Relaxed crystal structures

InGaBi2 (I-42d), relaxed in PBEsol:
{"group": "I-42d", "cell": {"a": 6.535, "c": 12.989}, "sites": [["In", "4a", 0, 0, 0], ["Ga", "4b", 0, 0, 0.5], ["Bi", "8d", 0.2714, 0.25, 0.125]]}

Y10In3Bi3 (P-62m), relaxed in r2SCAN+rVV10:
{"group": "P-62m", "cell": {"a": 9.001, "c": 6.595}, "sites": [["Y", "3f", 0.2382, 0, 0], ["Y", "3g", 0.7619, 0, 0.5], ["Y", "4h", "1/3", "2/3", 0.2429], ["In", "3f", 0.6062, 0, 0], ["Bi", "3g", 0.3953, 0, 0.5]]}

Y10In3Bi3 (P-62m), relaxed in PBEsol:
{"group": "P-62m", "cell": {"a": 8.942, "c": 6.513}, "sites": [["Y", "3f", 0.2372, 0, 0], ["Y", "3g", 0.7625, 0, 0.5], ["Y", "4h", "1/3", "2/3", 0.244], ["In", "3f", 0.6052, 0, 0], ["Bi", "3g", 0.3959, 0, 0.5]]}

InGaBi2 (P-4m2), relaxed in r2SCAN+rVV10:
{"group": "P-4m2", "cell": {"a": 4.714, "c": 5.173}, "sites": [["In", "1a", 0, 0, 0], ["Ga", "1b", 0.5, 0.5, 0], ["Bi", "2g", 0, 0.5, 0.3582]]}

InGaBi2 (P-4m2), relaxed in PBEsol:
{"group": "P-4m2", "cell": {"a": 4.768, "c": 4.841}, "sites": [["In", "1a", 0, 0, 0], ["Ga", "1b", 0.5, 0.5, 0], ["Bi", "2g", 0, 0.5, 0.3914]]}
